Relaxed structures from a DFT study of 1,3-dimethylimidazol-2-ylidene adsorbed on Co(0001), with a full layer of H in fcc hollows

They can include metastable forms and reference structures, such as a clean host or a free molecule. Learned potentials proposed many of the starting structures, and made any amorphous part.

A slab (C5Co64H24N2, net moment 114.7 μB), relaxed in r2SCAN+rVV10 with the first 32 atoms held:
95
Lattice="9.8533 0 0 -4.9267 8.5332 0 0 0 28" pbc="T T F"
Co 0 1.422 5
Co 2.463 1.422 5
Co 4.927 1.422 5
Co 7.39 1.422 5
Co -1.232 3.555 5
Co 1.232 3.555 5
Co 3.695 3.555 5
Co 6.158 3.555 5
Co -2.463 5.689 5
Co 0 5.689 5
Co 2.463 5.689 5
Co 4.927 5.689 5
Co -3.695 7.822 5
Co -1.232 7.822 5
Co 1.232 7.822 5
Co 3.695 7.822 5
Co 1.232 0.711 7.001
Co 3.695 0.711 7.001
Co 6.158 0.711 7.001
Co 8.622 0.711 7.001
Co 0 2.844 7.001
Co 2.463 2.844 7.001
Co 4.927 2.844 7.001
Co 7.39 2.844 7.001
Co -1.232 4.978 7.001
Co 1.232 4.978 7.001
Co 3.695 4.978 7.001
Co 6.158 4.978 7.001
Co -2.463 7.111 7.001
Co 0 7.111 7.001
Co 2.463 7.111 7.001
Co 4.927 7.111 7.001
Co 4.902 1.442 9.048
Co 7.366 1.436 9.039
Co -1.251 3.565 9.034
Co 1.219 3.583 9.033
Co -2.49 5.705 9.04
Co -0.023 5.698 9.038
Co 4.909 5.699 9.05
Co -1.243 7.834 9.035
Co 1.215 7.838 9.046
Co 3.664 7.823 9.035
Co -0.003 1.419 9.062
Co 2.402 1.42 9.097
Co 3.68 3.562 9.054
Co 6.137 3.571 9.05
Co 2.443 5.703 9.051
Co -3.726 7.87 9.079
Co 3.674 0.72 11.007
Co 6.135 0.729 11.04
Co 8.624 0.689 10.989
Co 0.031 2.838 10.966
Co 2.434 2.867 11.03
Co 4.92 2.861 11.037
Co 7.345 2.878 11.017
Co -1.271 4.977 11.017
Co 1.22 5.002 11.027
Co 3.672 4.987 11.036
Co 6.149 4.974 11.043
Co -0.002 7.126 11.016
Co 2.439 7.122 11.03
Co 4.895 7.141 11.021
Co -2.494 7.152 10.972
H 8.623 2.126 11.807
H 4.924 0.005 11.947
H 7.361 0.024 11.941
Co 1.186 0.721 11.866
H 3.659 2.135 11.932
H -0.035 4.302 11.894
H -1.226 6.385 11.872
H 3.673 6.396 11.947
H 6.127 6.434 11.907
H 6.156 2.13 11.981
H -2.452 4.28 12.01
H 2.448 4.295 11.967
H 4.901 4.289 11.965
H 1.21 6.413 11.969
H -2.343 8.488 12.027
H 1.233 2.313 12.1
H 4.737 8.451 12.12
H -0.186 3.153 13.686
H -2.439 6.682 13.728
H -1.173 7.916 13.82
C 1.186 0.69 13.852
H 8.405 1.929 13.873
C -0.598 2.405 14.359
C -2.002 7.458 14.355
N 0.41 1.426 14.712
N -3.002 8.447 14.709
H -0.93 2.89 15.275
H -1.635 7.008 15.275
C 1.612 0.159 16.027
C 0.657 1.11 16.029
H 0.138 1.592 16.838
H -2.826 8.176 16.834

A slab (C5Co64H24N2, net moment 115.7 μB), relaxed in r2SCAN+rVV10 with the first 32 atoms held:
95
Lattice="9.8533 0 0 -4.9267 8.5332 0 0 0 28" pbc="T T F"
Co 0 1.422 5
Co 2.463 1.422 5
Co 4.927 1.422 5
Co 7.39 1.422 5
Co -1.232 3.555 5
Co 1.232 3.555 5
Co 3.695 3.555 5
Co 6.158 3.555 5
Co -2.463 5.689 5
Co 0 5.689 5
Co 2.463 5.689 5
Co 4.927 5.689 5
Co -3.695 7.822 5
Co -1.232 7.822 5
Co 1.232 7.822 5
Co 3.695 7.822 5
Co 1.232 0.711 7.001
Co 3.695 0.711 7.001
Co 6.158 0.711 7.001
Co 8.622 0.711 7.001
Co 0 2.844 7.001
Co 2.463 2.844 7.001
Co 4.927 2.844 7.001
Co 7.39 2.844 7.001
Co -1.232 4.978 7.001
Co 1.232 4.978 7.001
Co 3.695 4.978 7.001
Co 6.158 4.978 7.001
Co -2.463 7.111 7.001
Co 0 7.111 7.001
Co 2.463 7.111 7.001
Co 4.927 7.111 7.001
Co 2.439 1.437 9.048
Co 7.363 1.437 9.048
Co -0.026 1.438 9.051
Co 4.901 1.438 9.051
Co -1.256 3.569 9.056
Co 1.204 3.569 9.057
Co 3.669 3.571 9.052
Co 6.132 3.571 9.053
Co -2.489 5.701 9.055
Co -0.026 5.703 9.055
Co 2.437 5.701 9.056
Co 4.901 5.703 9.055
Co -3.72 7.834 9.052
Co -1.258 7.835 9.054
Co 1.206 7.835 9.054
Co 3.669 7.834 9.053
Co 1.208 0.724 11.022
Co 3.672 0.722 11.031
Co 6.131 0.723 11.03
Co 8.596 0.723 11.022
Co -0.025 2.858 11.043
Co 2.44 2.863 11.031
Co 4.902 2.861 11.03
Co 7.362 2.863 11.03
Co -1.259 4.992 11.041
Co 1.209 4.991 11.042
Co 3.668 4.99 11.042
Co 6.135 4.989 11.041
Co -2.486 7.121 11.035
Co -0.024 7.125 11.042
Co 2.437 7.12 11.035
Co 4.901 7.128 11.037
H 2.438 0.007 11.947
H 7.372 0.007 11.944
H 9.833 0.027 11.947
H 1.229 2.137 11.944
H 3.673 2.145 11.948
H 6.136 2.146 11.949
H 8.579 2.137 11.943
H 4.905 0.015 11.969
H -0.023 4.29 11.961
H 2.439 4.273 11.973
H 4.904 4.278 11.968
H 7.372 4.274 11.971
H -1.253 6.413 11.969
H 1.211 6.413 11.97
H 3.669 6.412 11.963
H 6.14 6.41 11.961
H 6.735 0.689 14.11
H 3.016 0.845 14.1
H 7.295 2.357 14.37
H 2.375 2.482 14.361
C -0.076 1.8 14.589
N 8.74 0.918 14.672
N 1.006 0.972 14.67
C 7.355 1.334 14.735
C 2.368 1.458 14.727
C 4.229 8.139 14.802
C -4.269 8.173 14.8
H 3.545 7.309 14.866
H -3.543 7.379 14.863
H 6.99 1.295 15.764
H 2.737 1.439 15.755

A slab (C5Co64H24N2, net moment 115.5 μB), relaxed in r2SCAN+rVV10 with the first 32 atoms held:
95
Lattice="9.8533 0 0 -4.9267 8.5332 0 0 0 28" pbc="T T F"
Co 0 1.422 5
Co 2.463 1.422 5
Co 4.927 1.422 5
Co 7.39 1.422 5
Co -1.232 3.555 5
Co 1.232 3.555 5
Co 3.695 3.555 5
Co 6.158 3.555 5
Co -2.463 5.689 5
Co 0 5.689 5
Co 2.463 5.689 5
Co 4.927 5.689 5
Co -3.695 7.822 5
Co -1.232 7.822 5
Co 1.232 7.822 5
Co 3.695 7.822 5
Co 1.232 0.711 7.001
Co 3.695 0.711 7.001
Co 6.158 0.711 7.001
Co 8.622 0.711 7.001
Co 0 2.844 7.001
Co 2.463 2.844 7.001
Co 4.927 2.844 7.001
Co 7.39 2.844 7.001
Co -1.232 4.978 7.001
Co 1.232 4.978 7.001
Co 3.695 4.978 7.001
Co 6.158 4.978 7.001
Co -2.463 7.111 7.001
Co 0 7.111 7.001
Co 2.463 7.111 7.001
Co 4.927 7.111 7.001
Co -0.019 1.436 9.04
Co 7.356 1.436 9.035
Co -1.26 3.577 9.039
Co 3.671 7.824 9.046
Co 2.434 1.437 9.069
Co 4.899 1.437 9.063
Co 1.216 3.575 9.056
Co 3.667 3.569 9.072
Co 6.12 3.577 9.056
Co -2.49 5.703 9.064
Co -0.029 5.7 9.059
Co 2.436 5.7 9.064
Co 4.899 5.704 9.069
Co -3.723 7.841 9.065
Co -1.26 7.838 9.053
Co 1.205 7.842 9.055
Co 3.66 0.726 11.048
Co 8.602 0.737 10.961
Co -0.034 2.857 10.977
Co 7.376 2.853 10.971
Co -2.5 7.134 11.038
Co -0.019 7.123 11.01
Co 2.433 7.121 11.028
Co 1.188 0.734 11.082
Co 6.151 0.737 11.056
Co 2.438 2.857 11.055
Co 4.899 2.858 11.061
Co -1.253 4.961 11.06
Co 1.199 4.988 11.063
Co 3.672 4.988 11.061
Co 6.133 4.994 11.063
Co 4.906 7.129 11.05
H 4.913 0.016 11.943
H 7.376 0.041 11.937
H -1.259 6.4 11.923
H 2.437 0.017 11.996
H 9.812 0.048 11.987
H 1.17 2.139 11.985
H 3.675 2.134 11.994
H 6.173 2.137 11.975
H -2.459 4.258 11.98
H -0.052 4.257 12.002
H 2.437 4.285 11.993
H 4.908 4.274 12.004
H 1.198 6.415 11.964
H 3.675 6.415 11.966
H 6.139 6.418 11.99
H -1.046 2.129 13.495
H -0.091 6.24 13.976
H -0.9 7.797 14.105
H 5.475 1.336 14.341
H 7.414 2.892 14.267
C 8.186 2.138 14.397
C 6.245 0.596 14.481
N 7.556 0.837 14.55
H 2.442 6.119 14.645
C -0.167 7.145 14.578
N 1.126 7.812 14.581
H 4.368 8.113 14.591
C 3.294 8.169 14.631
C 2.35 7.191 14.652
H -1.061 2.353 15.277
H -0.461 6.908 15.601

A slab (C5Co64H24N2, net moment 98.2 μB), relaxed in rev-vdW-DF2 with the first 32 atoms held:
95
Lattice="9.8918 0 0 -4.9459 8.5665 0 0 0 28.1092" pbc="T T F"
Co 0 1.428 5.019
Co 2.473 1.428 5.019
Co 4.946 1.428 5.019
Co 7.419 1.428 5.019
Co -1.237 3.569 5.019
Co 1.237 3.569 5.019
Co 3.709 3.569 5.019
Co 6.182 3.569 5.019
Co -2.473 5.711 5.019
Co 0 5.711 5.019
Co 2.473 5.711 5.019
Co 4.946 5.711 5.019
Co -3.709 7.853 5.019
Co -1.237 7.853 5.019
Co 1.237 7.853 5.019
Co 3.709 7.853 5.019
Co 1.237 0.714 7.028
Co 3.709 0.714 7.028
Co 6.182 0.714 7.028
Co 8.656 0.714 7.028
Co 0 2.855 7.028
Co 2.473 2.855 7.028
Co 4.946 2.855 7.028
Co 7.419 2.855 7.028
Co -1.237 4.997 7.028
Co 1.237 4.997 7.028
Co 3.709 4.997 7.028
Co 6.182 4.997 7.028
Co -2.473 7.139 7.028
Co 0 7.139 7.028
Co 2.473 7.139 7.028
Co 4.946 7.139 7.028
Co 4.945 1.432 9.049
Co 7.421 1.427 9.043
Co -1.236 3.568 9.034
Co 1.244 3.573 9.045
Co 6.178 3.572 9.039
Co -2.477 5.711 9.04
Co 0.002 5.711 9.034
Co 2.476 5.713 9.041
Co 3.709 7.849 9.049
Co -1.235 7.857 9.043
Co 1.241 7.856 9.036
Co 0.028 1.41 9.065
Co 2.445 1.415 9.081
Co 3.709 3.567 9.053
Co 4.948 5.716 9.054
Co -3.714 7.885 9.073
Co 3.707 0.72 11.017
Co 6.19 0.716 11.02
Co 8.673 0.699 11.011
Co 0.023 2.847 10.986
Co 2.468 2.852 11.033
Co 4.953 2.859 11.034
Co 7.404 2.867 11.003
Co -1.236 4.992 11
Co 1.244 5.005 11.023
Co 3.712 4.999 11.028
Co 6.186 4.991 11.031
Co -2.483 7.15 10.993
Co 0.016 7.138 11.004
Co 2.473 7.138 11.028
Co 4.947 7.157 11.036
H 8.656 2.135 11.849
H 7.412 0.006 11.941
Co 1.235 0.713 11.854
H -0.009 4.307 11.906
H -3.713 6.435 11.932
H -1.215 6.408 11.88
H 3.701 6.419 11.949
H 0.013 8.562 11.924
H 3.702 2.137 11.951
H 6.189 2.136 11.953
H -2.454 4.291 11.953
H 2.473 4.299 11.95
H 4.944 4.291 11.96
H 1.23 6.428 11.954
H -2.325 8.488 12.035
H 1.221 2.318 12.075
H 4.777 8.499 12.109
H -0.152 3.196 13.655
H -2.347 6.75 13.714
C 1.271 0.718 13.819
H -1.055 7.977 13.802
H 8.503 1.936 13.901
C -1.902 7.532 14.34
C -0.526 2.44 14.355
N 0.517 1.484 14.688
N -2.894 8.54 14.681
H -0.841 2.934 15.283
H -1.541 7.083 15.274
C 1.794 0.275 16.004
C 0.827 1.223 16.008
H 0.333 1.733 16.826
H -2.627 8.357 16.817

A slab (C5Co64H24N2, net moment 100.4 μB), relaxed in vdW-DF2 with the first 32 atoms held:
95
Lattice="10.2031 0 0 -5.1016 8.8362 0 0 0 28.994" pbc="T T F"
Co 0 1.472 5.178
Co 2.55 1.472 5.178
Co 5.102 1.472 5.178
Co 7.652 1.472 5.178
Co -1.276 3.681 5.178
Co 1.276 3.681 5.178
Co 3.826 3.681 5.178
Co 6.377 3.681 5.178
Co -2.55 5.891 5.178
Co 0 5.891 5.178
Co 2.55 5.891 5.178
Co 5.102 5.891 5.178
Co -3.826 8.1 5.178
Co -1.276 8.1 5.178
Co 1.276 8.1 5.178
Co 3.826 8.1 5.178
Co 1.276 0.736 7.25
Co 3.826 0.736 7.25
Co 6.377 0.736 7.25
Co 8.928 0.736 7.25
Co 0 2.945 7.25
Co 2.55 2.945 7.25
Co 5.102 2.945 7.25
Co 7.652 2.945 7.25
Co -1.276 5.155 7.25
Co 1.276 5.155 7.25
Co 3.826 5.155 7.25
Co 6.377 5.155 7.25
Co -2.55 7.363 7.25
Co 0 7.363 7.25
Co 2.55 7.363 7.25
Co 5.102 7.363 7.25
Co 0.026 1.453 9.346
Co 5.1 1.476 9.335
Co 7.651 1.472 9.331
Co -1.279 3.682 9.322
Co 1.28 3.684 9.332
Co 3.825 3.68 9.338
Co 6.371 3.684 9.327
Co -2.556 5.888 9.326
Co 0 5.89 9.321
Co 2.551 5.892 9.327
Co 5.101 5.893 9.339
Co -1.276 8.104 9.33
Co 1.277 8.102 9.324
Co 3.824 8.097 9.336
Co 2.52 1.459 9.361
Co -3.834 8.133 9.353
Co 0.02 2.929 11.334
Co -2.565 7.379 11.338
Co 3.817 0.741 11.368
Co 6.379 0.737 11.375
Co 8.947 0.722 11.363
Co 2.54 2.934 11.381
Co 5.107 2.95 11.386
Co 7.632 2.958 11.36
Co -1.278 5.148 11.359
Co 6.377 5.145 11.382
Co 1.278 5.161 11.374
Co 3.825 5.154 11.379
Co 0.013 7.36 11.361
Co 2.546 7.361 11.378
Co 5.103 7.386 11.384
H 8.924 2.205 12.187
H -0.011 4.435 12.233
H -3.831 6.641 12.25
H -1.263 6.615 12.211
H 7.639 0.003 12.26
Co 1.276 0.728 12.34
H 3.813 2.204 12.27
H 6.377 2.201 12.281
H -2.539 4.428 12.284
H 2.546 4.434 12.267
H 5.093 4.427 12.287
H 1.269 6.627 12.281
H 3.814 6.62 12.263
H 0.006 8.828 12.254
H 1.256 2.379 12.397
H -2.401 8.754 12.373
H 4.93 8.765 12.432
H 0.038 3.298 14.243
H -2.555 6.966 14.242
H -1.242 8.155 14.326
C 1.306 0.722 14.376
H 8.943 2.097 14.358
C -0.417 2.544 14.881
C -2.082 7.721 14.865
N 0.571 1.513 15.244
N -3.055 8.765 15.236
H -0.766 3.011 15.8
H -1.722 7.259 15.783
C 1.776 0.222 16.571
C 0.85 1.214 16.576
H 0.372 1.727 17.39
H -2.841 8.543 17.38

A slab (C5Co64H24N2, net moment 98.6 μB), relaxed in rev-vdW-DF2 with the first 32 atoms held:
95
Lattice="9.8918 0 0 -4.9459 8.5665 0 0 0 28.1092" pbc="T T F"
Co 0 1.428 5.019
Co 2.473 1.428 5.019
Co 4.946 1.428 5.019
Co 7.419 1.428 5.019
Co -1.237 3.569 5.019
Co 1.237 3.569 5.019
Co 3.709 3.569 5.019
Co 6.182 3.569 5.019
Co -2.473 5.711 5.019
Co 0 5.711 5.019
Co 2.473 5.711 5.019
Co 4.946 5.711 5.019
Co -3.709 7.853 5.019
Co -1.237 7.853 5.019
Co 1.237 7.853 5.019
Co 3.709 7.853 5.019
Co 1.237 0.714 7.028
Co 3.709 0.714 7.028
Co 6.182 0.714 7.028
Co 8.656 0.714 7.028
Co 0 2.855 7.028
Co 2.473 2.855 7.028
Co 4.946 2.855 7.028
Co 7.419 2.855 7.028
Co -1.237 4.997 7.028
Co 1.237 4.997 7.028
Co 3.709 4.997 7.028
Co 6.182 4.997 7.028
Co -2.473 7.139 7.028
Co 0 7.139 7.028
Co 2.473 7.139 7.028
Co 4.946 7.139 7.028
Co 0.005 1.427 9.037
Co 7.415 1.427 9.034
Co -1.236 3.572 9.037
Co 6.175 3.574 9.05
Co -0.001 5.708 9.048
Co 3.709 7.847 9.044
Co -1.24 7.855 9.047
Co 1.235 7.855 9.045
Co 2.471 1.428 9.055
Co 4.944 1.429 9.052
Co 1.241 3.572 9.051
Co 3.707 3.568 9.058
Co -2.474 5.711 9.054
Co 2.471 5.709 9.054
Co 4.945 5.712 9.057
Co -3.711 7.855 9.051
Co 1.22 0.722 11.05
Co 3.705 0.717 11.036
Co 6.197 0.724 11.038
Co 8.657 0.733 10.975
Co -0.016 2.847 10.989
Co 7.432 2.85 10.979
Co 2.468 2.855 11.047
Co 4.944 2.857 11.046
Co -1.237 4.976 11.039
Co 1.231 4.992 11.045
Co 3.707 4.997 11.046
Co 6.181 4.996 11.047
Co -2.48 7.141 11.031
Co 0 7.137 11.01
Co 2.472 7.14 11.025
Co 4.946 7.142 11.039
H 4.95 0.003 11.931
H 7.427 0.029 11.932
H -1.243 6.416 11.926
H 1.231 6.429 11.945
H 2.466 0.006 11.961
H 9.872 0.03 11.957
H 1.2 2.137 11.964
H 3.708 2.134 11.973
H 6.207 2.138 11.951
H -2.454 4.268 11.957
H -0.026 4.263 11.968
H 2.464 4.291 11.975
H 4.939 4.284 11.975
H -3.711 6.433 11.969
H 3.704 6.43 11.956
H -1.214 2.227 13.354
H -0.054 6.292 13.975
H -0.86 7.862 14.131
H 5.553 1.371 14.363
C 8.282 2.156 14.387
C 6.326 0.621 14.493
H 7.537 2.947 14.53
N 7.646 0.858 14.566
H 2.501 6.156 14.635
C -0.117 7.199 14.591
C 2.408 7.236 14.648
N 1.182 7.863 14.585
C 3.361 8.215 14.632
H 4.443 8.152 14.591
H -0.793 2.262 15.112
H -0.404 6.951 15.623

A slab (C5Co64H24N2, net moment 100.7 μB), relaxed in vdW-DF2 with the first 32 atoms held:
95
Lattice="10.2031 0 0 -5.1016 8.8362 0 0 0 28.994" pbc="T T F"
Co 0 1.472 5.178
Co 2.55 1.472 5.178
Co 5.102 1.472 5.178
Co 7.652 1.472 5.178
Co -1.276 3.681 5.178
Co 1.276 3.681 5.178
Co 3.826 3.681 5.178
Co 6.377 3.681 5.178
Co -2.55 5.891 5.178
Co 0 5.891 5.178
Co 2.55 5.891 5.178
Co 5.102 5.891 5.178
Co -3.826 8.1 5.178
Co -1.276 8.1 5.178
Co 1.276 8.1 5.178
Co 3.826 8.1 5.178
Co 1.276 0.736 7.25
Co 3.826 0.736 7.25
Co 6.377 0.736 7.25
Co 8.928 0.736 7.25
Co 0 2.945 7.25
Co 2.55 2.945 7.25
Co 5.102 2.945 7.25
Co 7.652 2.945 7.25
Co -1.276 5.155 7.25
Co 1.276 5.155 7.25
Co 3.826 5.155 7.25
Co 6.377 5.155 7.25
Co -2.55 7.363 7.25
Co 0 7.363 7.25
Co 2.55 7.363 7.25
Co 5.102 7.363 7.25
Co 0.006 1.473 9.319
Co 2.546 1.475 9.342
Co 5.097 1.477 9.336
Co 7.647 1.474 9.314
Co -1.276 3.689 9.32
Co 1.28 3.688 9.337
Co 3.822 3.683 9.347
Co 6.365 3.689 9.334
Co -2.553 5.892 9.343
Co -0.003 5.889 9.336
Co 2.548 5.889 9.342
Co 5.099 5.893 9.346
Co -3.829 8.104 9.341
Co -1.281 8.103 9.334
Co 1.273 8.104 9.33
Co 3.825 8.093 9.328
Co 8.929 0.767 11.309
Co -0.024 2.936 11.326
Co 7.67 2.939 11.314
Co 1.255 0.748 11.408
Co 3.818 0.745 11.383
Co 6.394 0.755 11.378
Co 2.547 2.946 11.401
Co 5.095 2.949 11.399
Co -1.276 5.134 11.398
Co 1.268 5.154 11.401
Co 3.821 5.158 11.403
Co 6.373 5.158 11.401
Co -2.559 7.367 11.388
Co -0.001 7.36 11.361
Co 2.546 7.364 11.375
Co 5.102 7.367 11.395
H 5.109 0.01 12.242
H 7.661 0.038 12.246
H 2.541 0.01 12.289
H 10.174 0.036 12.282
H 1.23 2.212 12.287
H 3.824 2.203 12.306
H 6.405 2.209 12.271
H -2.535 4.395 12.282
H -0.028 4.391 12.292
H 2.539 4.427 12.303
H 5.093 4.421 12.303
H -3.829 6.638 12.302
H -1.279 6.623 12.266
H 1.265 6.638 12.285
H 3.815 6.639 12.289
H -0.646 2.254 14.142
H -0.076 7.026 14.385
H 8.081 3.142 14.532
H -0.764 8.631 14.637
H 5.976 1.746 14.803
C 6.687 0.951 14.941
C 8.765 2.371 14.881
N 8.027 1.093 14.994
C -0.071 7.896 15.04
N 1.29 8.476 15.049
H 4.566 8.526 15.042
H 2.494 6.684 15.115
C 2.479 7.759 15.117
C 3.501 8.667 15.084
H -1.022 2.636 15.853
H -0.352 7.617 16.056
